Relaxed structures from a DFT study of the N vacancy at the threading mixed (a+c) dislocation in AlN (P63mc)

They can include metastable forms and reference structures, such as a clean host or a free molecule. Learned potentials proposed many of the starting structures, and made any amorphous part.

The defect in the dipole's cell (Al336N335, charge +1), relaxed in r2SCAN:
671
Lattice="18.421 -18.8895 1.8583 18.7425 18.8895 -2.6399 0 0 9.9566" pbc="T T T"
N 22.891 11.657 -1.547
N 16.7 11.75 -1.453
Al 27.482 7.239 -1.416
N 19.83 11.696 -1.42
Al 25.934 9.857 -1.275
N 21.564 14.376 -1.275
N 15.353 14.516 -1.32
N 18.498 14.412 -1.232
Al 26.064 4.582 -1.051
Al 24.431 7.21 -1.086
Al 13.496 9.926 -1.147
Al 15.11 7.2 -0.998
Al 22.873 9.873 -1.002
Al 24.46 12.522 -1.022
N 20.394 17.098 -0.96
Al 18.259 7.213 -0.884
Al 21.366 7.201 -0.913
Al 16.654 9.918 -0.934
Al 19.787 9.892 -0.889
Al 15.144 12.658 -0.901
N 17.317 17.16 -0.928
Al 27.892 2.032 -0.773
Al 16.835 4.514 -0.799
Al 19.958 4.517 -0.772
Al 23.035 4.519 -0.847
Al 18.309 12.593 -0.779
Al 21.409 12.569 -0.819
Al 24.846 1.852 -0.682
Al 34.491 0.99 -0.625
Al 31.407 1.243 -0.648
Al 18.682 1.818 -0.582
Al 21.769 1.819 -0.608
Al 17.05 15.339 -0.554
Al 20.095 15.285 -0.56
Al 29.565 -0.483 -0.51
Al 26.639 -0.793 -0.399
N 31.869 4.677 -0.311
Al 18.926 18.018 -0.249
Al 9.442 0.45 -0.069
Al 33.411 3.709 -0.088
Al 28.553 -3.451 -0.041
N 7.096 4.414 -0.012
Al 6.553 0.778 0.059
Al 3.497 0.868 0.072
Al 13.179 -3.683 0.23
N 28.971 4.652 0.319
N 8.836 7.102 0.302
Al 5.431 3.537 0.393
Al 30.304 -6.273 0.538
N 10.374 4.271 0.478
N 27.432 7.255 0.464
N 10.406 9.921 0.454
N 8.716 -4.667 0.627
Al 8.621 3.431 0.604
N 25.892 9.884 0.609
Al 11.765 -6.372 0.702
Al 30.542 3.902 0.72
Al 7.194 6.205 0.701
N 11.965 7.12 0.653
N 7.169 -7.275 0.787
N 26.05 4.56 0.829
N 24.41 7.212 0.801
N 13.519 9.956 0.768
Al 29.01 6.411 0.879
N 15.124 7.197 0.915
N 22.846 9.89 0.89
N 24.407 12.562 0.865
Al 10.253 -9.019 0.97
Al 10.271 -3.875 0.991
N 32.689 -1.507 0.96
N 13.679 4.413 0.963
N 23.045 4.506 1.045
Al 10.362 6.121 1.042
N 18.267 7.21 1.019
N 21.363 7.201 0.983
Al 27.467 9.012 1.034
N 16.661 9.927 0.973
N 19.776 9.905 1.011
N 15.158 12.682 1.005
N 27.948 1.956 1.111
N 16.855 4.496 1.108
N 19.975 4.505 1.128
N 18.285 12.622 1.123
N 21.369 12.598 1.078
Al 8.742 -6.415 1.197
N 5.821 -4.576 1.165
N 31.445 1.38 1.248
N 24.881 1.819 1.219
Al 11.935 8.969 1.198
N 34.517 1.061 1.284
N 12.504 1.61 1.329
N 15.61 1.762 1.312
N 18.706 1.8 1.32
N 21.797 1.8 1.293
Al 25.978 6.348 1.302
N 20.021 15.32 1.339
N 16.926 15.356 1.344
Al 32.652 -3.237 1.389
N 29.571 -0.52 1.357
Al 27.615 3.746 1.383
Al 13.556 6.255 1.419
Al 24.406 8.986 1.367
Al 13.526 11.78 1.377
N 7.794 -1.969 1.499
N 20.529 -0.909 1.526
N 23.613 -0.903 1.506
N 26.681 -0.844 1.493
Al 12.164 3.436 1.542
Al 22.927 6.304 1.54
Al 15.077 9.02 1.467
Al 22.91 11.652 1.542
N 4.727 -1.836 1.61
N 11.323 -1.332 1.632
N 14.356 -0.996 1.632
N 17.443 -0.92 1.565
Al 24.615 3.63 1.635
Al 16.714 6.313 1.599
Al 19.839 6.309 1.634
Al 18.223 9.009 1.588
Al 21.332 8.988 1.555
Al 16.7 11.718 1.614
N 18.862 18.052 1.647
N 22.323 -14.388 1.716
N 19.206 -14.339 1.733
Al 7.384 -3.75 1.726
N 19.247 -3.615 1.749
N 22.349 -3.619 1.725
Al 34.319 -0.742 1.661
Al 15.324 3.58 1.716
Al 21.55 3.609 1.748
Al 19.832 11.683 1.66
N 25.49 -3.592 1.783
Al 31.321 -0.478 1.791
N 9.415 0.483 1.793
Al 18.452 3.612 1.773
N 33.385 3.792 1.784
Al 15.32 14.43 1.804
Al 21.549 14.354 1.812
N 16.15 -14.271 1.89
N 20.932 -11.686 1.873
N 24.08 -11.736 1.93
N 22.549 -9.019 1.93
N 20.94 -6.317 1.869
N 24.067 -6.32 1.903
N 16.176 -3.635 1.86
N 28.739 -3.498 1.88
N 6.562 0.818 1.949
Al 23.379 0.917 1.93
Al 26.487 0.995 1.871
Al 29.595 1.425 1.925
Al 18.466 14.385 1.857
Al 18.841 -17.976 1.962
N 17.834 -11.645 1.972
N 19.43 -8.991 1.956
N 17.843 -6.309 1.956
Al 4.4 -3.645 1.985
Al 14.131 0.832 2.008
N 3.515 0.896 1.97
Al 17.201 0.896 1.987
Al 20.287 0.905 1.969
N 16.341 -8.98 2.127
N 25.695 -9.026 2.05
N 27.219 -6.262 2.072
N 13.153 -3.759 2.097
Al 33.046 2.016 2.052
Al 20.373 17.073 2.119
Al 20.732 -15.295 2.221
N 14.766 -11.608 2.243
N 14.778 -6.342 2.18
Al 19.021 -1.803 2.203
Al 22.106 -1.8 2.175
Al 25.201 -1.76 2.181
Al 28.318 -1.639 2.153
Al 11.175 0.52 2.178
Al 17.303 17.126 2.152
Al 17.663 -15.254 2.303
Al 15.951 -1.825 2.279
Al 9.491 -1.495 2.336
Al 6.348 -1.018 2.283
Al 3.251 -0.923 2.345
N 5.454 3.573 2.3
Al 22.473 -12.617 2.426
N 13.265 -8.972 2.443
N 30.407 -6.114 2.432
Al 17.742 -4.506 2.448
Al 20.816 -4.507 2.37
Al 23.937 -4.497 2.387
Al 12.903 -1.969 2.392
Al 19.373 -12.578 2.453
Al 20.982 -9.901 2.509
Al 19.404 -7.198 2.519
Al 22.504 -7.211 2.487
Al 27.136 -4.411 2.5
N 8.639 3.438 2.496
N 30.408 3.701 2.488
Al 16.317 -12.533 2.641
Al 17.899 -9.877 2.616
Al 24.102 -9.931 2.552
Al 25.641 -7.195 2.587
N 11.713 -6.342 2.581
Al 14.719 -4.552 2.649
N 7.224 6.225 2.61
N 11.723 -11.596 2.661
Al 27.239 -9.951 2.749
Al 16.344 -7.202 2.688
Al 8.196 1.592 2.653
Al 5.115 1.743 2.662
Al 2.036 1.805 2.671
N 10.142 -3.658 2.762
Al 31.954 4.61 2.804
N 28.954 6.365 2.759
Al 14.838 -9.852 2.875
N 10.202 -8.995 2.851
Al 28.779 -7.123 2.857
N 27.42 8.984 2.918
Al 13.294 -12.478 3.032
Al 13.295 -7.207 3.004
N 10.418 6.126 2.964
N 8.685 -6.361 3.076
Al 11.703 -4.552 3.096
Al 30.45 -4.292 3.058
N 32.243 -3.412 3.12
Al 7.101 4.374 3.051
N 11.972 8.962 3.113
N 27.522 3.667 3.249
N 25.927 6.312 3.189
Al 11.786 -9.851 3.259
N 13.583 6.245 3.329
N 24.367 8.969 3.256
N 13.538 11.799 3.292
Al 10.261 -7.247 3.444
N 12.142 3.45 3.433
Al 29.08 4.625 3.434
N 22.887 6.28 3.435
Al 8.805 7.084 3.362
N 15.09 9.025 3.377
N 22.889 11.659 3.431
N 34.243 -0.756 3.547
N 24.552 3.588 3.527
N 16.709 6.303 3.504
N 19.814 6.295 3.534
N 18.217 9.014 3.491
N 21.31 8.984 3.45
Al 10.374 9.903 3.513
N 16.702 11.747 3.523
N 7.28 -3.664 3.592
N 15.301 3.562 3.623
N 21.503 3.578 3.647
Al 10.416 4.292 3.562
Al 27.481 7.24 3.563
N 19.826 11.7 3.559
Al 8.834 -4.625 3.746
N 31.31 -0.536 3.658
N 18.418 3.588 3.677
Al 11.946 7.121 3.714
Al 25.933 9.858 3.703
N 21.553 14.378 3.705
N 15.303 14.501 3.696
N 23.332 0.877 3.831
N 26.44 0.945 3.773
N 29.548 1.324 3.813
Al 13.493 9.939 3.833
N 18.465 14.42 3.757
N 18.859 -17.945 3.865
Al 7.217 -7.256 3.884
N 4.323 -3.598 3.876
N 14.104 0.798 3.903
N 17.165 0.863 3.887
N 20.244 0.872 3.87
N 33.03 2.051 3.933
Al 26.064 4.58 3.927
Al 24.431 7.21 3.893
Al 13.655 4.45 4.024
Al 15.11 7.202 3.98
Al 16.654 9.917 4.045
Al 22.872 9.873 3.976
Al 24.459 12.523 3.957
N 20.386 17.098 4.02
N 17.302 17.151 4.05
N 20.749 -15.268 4.123
N 18.98 -1.837 4.102
N 22.069 -1.834 4.075
N 25.167 -1.803 4.08
N 28.269 -1.712 4.056
Al 32.657 -1.624 4.068
N 11.155 0.552 4.053
Al 23.035 4.519 4.131
Al 18.259 7.213 4.094
Al 21.366 7.201 4.065
Al 19.786 9.894 4.09
Al 15.139 12.643 4.082
N 17.669 -15.218 4.199
N 15.909 -1.864 4.175
N 9.431 -1.385 4.238
N 6.285 -0.964 4.185
N 3.188 -0.878 4.245
Al 27.896 2.029 4.209
Al 16.835 4.514 4.179
Al 19.958 4.517 4.206
Al 18.301 12.597 4.202
Al 21.405 12.57 4.161
N 19.372 -12.558 4.349
N 22.486 -12.594 4.328
Al 5.834 -4.598 4.264
N 17.699 -4.535 4.342
N 20.786 -4.53 4.269
N 23.918 -4.521 4.291
N 12.883 -2.024 4.271
Al 31.41 1.244 4.339
Al 24.85 1.848 4.296
N 20.977 -9.894 4.409
N 19.38 -7.208 4.416
N 22.498 -7.218 4.39
N 27.116 -4.445 4.42
Al 34.5 0.999 4.367
Al 12.505 1.674 4.399
Al 15.593 1.791 4.386
Al 18.683 1.818 4.396
Al 21.771 1.818 4.37
Al 16.964 15.335 4.423
Al 20.073 15.286 4.419
N 16.3 -12.508 4.527
N 17.878 -9.87 4.508
N 24.115 -9.924 4.459
N 25.657 -7.207 4.5
N 14.658 -4.587 4.533
Al 29.574 -0.497 4.46
N 8.143 1.657 4.544
Al 17.386 -17.021 4.593
N 16.301 -7.215 4.577
Al 7.742 -2.044 4.599
Al 17.425 -0.896 4.642
Al 20.506 -0.891 4.603
Al 23.588 -0.879 4.585
Al 26.664 -0.81 4.566
N 1.986 1.845 4.57
N 5.071 1.789 4.561
N 27.273 -9.956 4.663
Al 4.699 -1.868 4.689
Al 11.294 -1.212 4.728
Al 14.342 -0.955 4.708
N 31.87 4.683 4.669
Al 18.908 18.012 4.729
Al 19.248 -14.366 4.816
Al 22.347 -14.415 4.79
N 14.798 -9.86 4.761
N 28.832 -7.139 4.766
Al 19.231 -3.597 4.827
Al 22.322 -3.6 4.797
Al 25.448 -3.565 4.838
N 13.246 -12.501 4.91
N 13.238 -7.234 4.889
Al 20.93 -6.304 4.947
N 30.347 -4.303 4.937
Al 16.174 -3.609 4.945
Al 9.443 0.45 4.91
Al 33.411 3.713 4.891
Al 16.212 -14.302 4.983
Al 20.947 -11.697 4.951
Al 24.074 -11.749 4.999
Al 19.44 -8.988 5.037
Al 22.542 -9.016 5.004
Al 17.848 -6.295 5.04
Al 24.043 -6.306 4.977
N 11.618 -4.632 4.965
Al 6.554 0.777 5.038
N 7.096 4.413 4.966
Al 17.87 -11.655 5.059
N 11.738 -9.875 5.141
Al 25.671 -9.028 5.117
Al 27.182 -6.246 5.141
Al 28.625 -3.459 5.063
Al 3.499 0.868 5.051
Al 16.368 -8.976 5.216
Al 13.179 -3.683 5.208
Al 14.82 -11.627 5.336
N 10.202 -7.278 5.324
Al 14.799 -6.32 5.274
N 28.965 4.658 5.295
N 8.834 7.098 5.279
Al 5.431 3.537 5.371
N 27.43 7.257 5.442
N 10.399 9.911 5.429
Al 13.309 -8.982 5.537
Al 30.341 -6.131 5.522
N 10.374 4.27 5.457
N 8.714 -4.667 5.606
Al 8.622 3.43 5.582
N 11.964 7.118 5.632
N 25.892 9.885 5.588
Al 11.765 -6.372 5.681
Al 30.538 3.915 5.695
Al 7.193 6.203 5.679
Al 11.782 -11.62 5.759
N 7.168 -7.274 5.765
N 26.049 4.561 5.807
N 24.409 7.213 5.779
N 13.514 9.952 5.75
N 24.406 12.563 5.844
Al 10.252 -9.018 5.948
N 13.679 4.412 5.942
Al 29.008 6.415 5.858
N 15.124 7.197 5.893
N 22.846 9.89 5.868
Al 10.27 -3.875 5.97
N 32.637 -1.607 5.962
N 23.044 4.507 6.023
Al 10.361 6.119 6.02
N 18.267 7.21 5.998
N 21.362 7.201 5.961
Al 27.466 9.013 6.013
N 16.66 9.928 5.952
N 19.775 9.906 5.989
N 15.147 12.67 5.988
N 5.817 -4.575 6.144
N 27.947 1.957 6.091
N 16.855 4.497 6.087
N 19.975 4.506 6.106
N 18.28 12.62 6.103
N 21.368 12.598 6.057
Al 8.741 -6.415 6.176
Al 32.23 -3.419 6.17
N 31.444 1.352 6.233
N 24.876 1.823 6.195
Al 11.932 8.967 6.172
N 29.551 -0.535 6.331
N 34.504 1.028 6.269
N 12.504 1.61 6.307
N 15.609 1.762 6.29
N 18.706 1.8 6.298
N 21.795 1.801 6.27
Al 25.977 6.349 6.281
Al 24.405 8.986 6.345
Al 13.505 11.785 6.333
N 20.012 15.32 6.317
N 16.894 15.353 6.322
Al 27.615 3.748 6.362
Al 13.556 6.255 6.397
Al 15.074 9.021 6.441
N 17.334 -16.991 6.49
N 7.793 -1.969 6.478
N 17.442 -0.919 6.543
N 20.526 -0.909 6.504
N 23.606 -0.901 6.484
N 26.664 -0.837 6.461
Al 12.163 3.436 6.519
Al 22.926 6.305 6.519
Al 21.331 8.988 6.532
Al 22.909 11.652 6.52
N 4.723 -1.836 6.589
N 11.322 -1.331 6.611
N 14.356 -0.996 6.61
Al 34.27 -0.796 6.629
Al 24.613 3.632 6.613
Al 16.714 6.313 6.576
Al 19.838 6.31 6.612
Al 18.221 9.011 6.565
Al 16.692 11.722 6.594
Al 19.829 11.684 6.638
N 18.851 18.049 6.626
N 22.323 -14.388 6.694
N 19.207 -14.337 6.712
Al 7.381 -3.75 6.705
N 19.244 -3.615 6.726
N 22.34 -3.618 6.701
N 25.46 -3.594 6.747
Al 15.323 3.58 6.694
Al 21.549 3.61 6.726
Al 15.243 14.452 6.708
N 20.938 -6.317 6.848
N 16.175 -3.635 6.838
Al 31.304 -0.513 6.767
N 9.414 0.483 6.771
Al 26.479 0.999 6.843
Al 18.452 3.612 6.751
N 33.386 3.781 6.76
Al 18.445 14.389 6.819
Al 21.543 14.355 6.787
Al 18.846 -17.974 6.944
N 16.151 -14.269 6.869
N 20.932 -11.686 6.851
N 24.079 -11.737 6.908
N 19.429 -8.991 6.934
N 22.548 -9.02 6.908
N 17.842 -6.309 6.935
N 24.061 -6.322 6.882
N 6.561 0.818 6.927
N 3.513 0.896 6.949
Al 20.285 0.905 6.947
Al 23.376 0.918 6.907
Al 29.595 1.416 6.899
N 17.834 -11.644 6.95
N 25.691 -9.031 7.027
Al 4.393 -3.644 6.964
N 28.61 -3.468 6.955
Al 14.13 0.832 6.986
Al 17.2 0.896 6.965
Al 33.042 2.001 7.025
N 16.341 -8.979 7.105
N 27.205 -6.266 7.051
N 13.153 -3.759 7.075
Al 17.284 17.121 7.117
Al 20.366 17.072 7.094
Al 20.733 -15.295 7.2
N 14.767 -11.606 7.221
N 14.777 -6.342 7.158
Al 19.019 -1.803 7.181
Al 22.1 -1.8 7.152
Al 25.188 -1.761 7.152
Al 28.273 -1.614 7.155
Al 11.174 0.52 7.156
Al 17.665 -15.251 7.284
Al 20.81 -4.507 7.348
Al 15.95 -1.825 7.257
Al 9.49 -1.495 7.314
Al 6.345 -1.019 7.261
Al 3.244 -0.924 7.324
N 5.453 3.572 7.278
Al 19.373 -12.578 7.432
Al 22.472 -12.617 7.404
N 13.265 -8.972 7.421
N 30.378 -6.14 7.447
Al 17.74 -4.506 7.427
Al 23.919 -4.498 7.362
Al 12.903 -1.969 7.371
Al 20.98 -9.902 7.488
Al 24.099 -9.934 7.53
Al 19.403 -7.199 7.498
Al 22.5 -7.213 7.465
Al 27.06 -4.42 7.488
N 8.639 3.437 7.474
N 30.409 3.699 7.459
Al 16.317 -12.531 7.62
N 11.723 -11.595 7.639
Al 17.899 -9.877 7.594
Al 25.633 -7.202 7.563
N 11.713 -6.341 7.56
Al 14.719 -4.552 7.627
Al 8.195 1.591 7.631
Al 5.113 1.742 7.641
Al 2.032 1.803 7.649
N 7.221 6.222 7.588
Al 27.236 -9.956 7.721
Al 16.343 -7.202 7.666
N 10.142 -3.657 7.741
N 28.955 6.364 7.738
N 10.202 -8.994 7.829
Al 28.772 -7.137 7.817
Al 31.956 4.604 7.781
Al 14.838 -9.851 7.853
N 10.417 6.124 7.942
N 27.421 8.983 7.896
Al 13.295 -12.474 8.011
Al 13.295 -7.206 7.983
Al 30.239 -4.3 8.027
Al 7.099 4.372 8.029
N 8.685 -6.361 8.054
Al 11.703 -4.552 8.075
N 32.076 -3.486 8.067
N 11.968 8.961 8.092
Al 11.786 -9.85 8.238
N 27.522 3.67 8.228
N 25.926 6.313 8.167
N 24.368 8.968 8.234
N 13.583 6.244 8.307
Al 8.801 7.078 8.34
N 13.536 11.801 8.256
Al 10.261 -7.246 8.422
N 12.142 3.45 8.411
Al 29.084 4.622 8.413
N 22.887 6.281 8.413
N 15.091 9.024 8.354
N 21.311 8.983 8.428
N 34.217 -0.776 8.517
N 24.551 3.59 8.505
Al 10.416 4.291 8.54
N 16.709 6.303 8.482
N 19.813 6.295 8.512
N 18.216 9.015 8.469
Al 10.358 9.878 8.497
N 7.279 -3.664 8.571
N 31.289 -0.541 8.639
N 15.301 3.562 8.601
N 21.502 3.579 8.625
Al 8.834 -4.624 8.724
N 26.432 0.952 8.748
N 18.418 3.588 8.655
Al 11.945 7.117 8.692
N 18.855 -17.95 8.844
N 20.242 0.872 8.848
N 23.329 0.879 8.809
N 29.544 1.33 8.788
Al 7.216 -7.256 8.863
N 4.32 -3.599 8.855
N 14.103 0.798 8.882
N 17.165 0.864 8.865
N 33.026 2.047 8.906
N 28.236 -1.667 9.05
Al 32.619 -1.661 8.999
N 11.155 0.552 9.031
Al 13.655 4.45 9.003
N 20.747 -15.27 9.102
N 18.978 -1.837 9.08
N 22.063 -1.834 9.053
N 25.156 -1.8 9.056
N 17.667 -15.226 9.178
Al 5.832 -4.597 9.242
N 20.78 -4.53 9.248
N 12.882 -2.024 9.249
N 15.908 -1.864 9.153
N 9.43 -1.384 9.216
N 6.283 -0.964 9.163
N 3.184 -0.879 9.224
N 19.37 -12.561 9.328
N 22.484 -12.595 9.307
N 17.697 -4.535 9.32
N 23.899 -4.521 9.27
N 20.975 -9.895 9.387
N 24.112 -9.928 9.437
N 19.378 -7.209 9.394
N 22.493 -7.221 9.369
N 27.036 -4.46 9.401
Al 12.505 1.673 9.378
Al 15.592 1.791 9.365
N 16.299 -12.512 9.506
N 17.877 -9.872 9.487
N 25.645 -7.216 9.477
N 14.657 -4.588 9.511
N 8.142 1.657 9.522
N 1.984 1.843 9.548
N 5.069 1.789 9.54
Al 17.376 -17.034 9.569
N 27.264 -9.966 9.639
N 16.3 -7.216 9.555
Al 7.741 -2.043 9.577
Al 17.424 -0.896 9.62
Al 20.503 -0.89 9.582
Al 23.58 -0.877 9.563
N 14.798 -9.862 9.739
N 28.797 -7.17 9.742
Al 4.696 -1.868 9.666
Al 11.294 -1.212 9.706
Al 14.342 -0.955 9.687
Al 19.246 -14.369 9.794
Al 22.345 -14.417 9.768
Al 19.228 -3.597 9.806
Al 22.312 -3.599 9.777
Al 25.414 -3.56 9.831
N 13.247 -12.505 9.889
Al 20.945 -11.698 9.93
N 13.237 -7.235 9.867
Al 20.927 -6.305 9.926
N 11.618 -4.633 9.943
Al 16.173 -3.609 9.923
Al 16.211 -14.307 9.96
Al 24.072 -11.751 9.977
Al 17.869 -11.657 10.037
Al 19.439 -8.989 10.015
Al 22.54 -9.018 9.983
Al 17.847 -6.296 10.019
Al 24.036 -6.307 9.954
N 11.739 -9.877 10.119
Al 25.665 -9.033 10.096
Al 27.156 -6.251 10.12
Al 16.368 -8.977 10.194
Al 14.821 -11.629 10.315
N 10.202 -7.279 10.302
Al 14.798 -6.321 10.252
Al 13.309 -8.983 10.516
Al 11.784 -11.622 10.738
N 17.328 -16.997 11.465
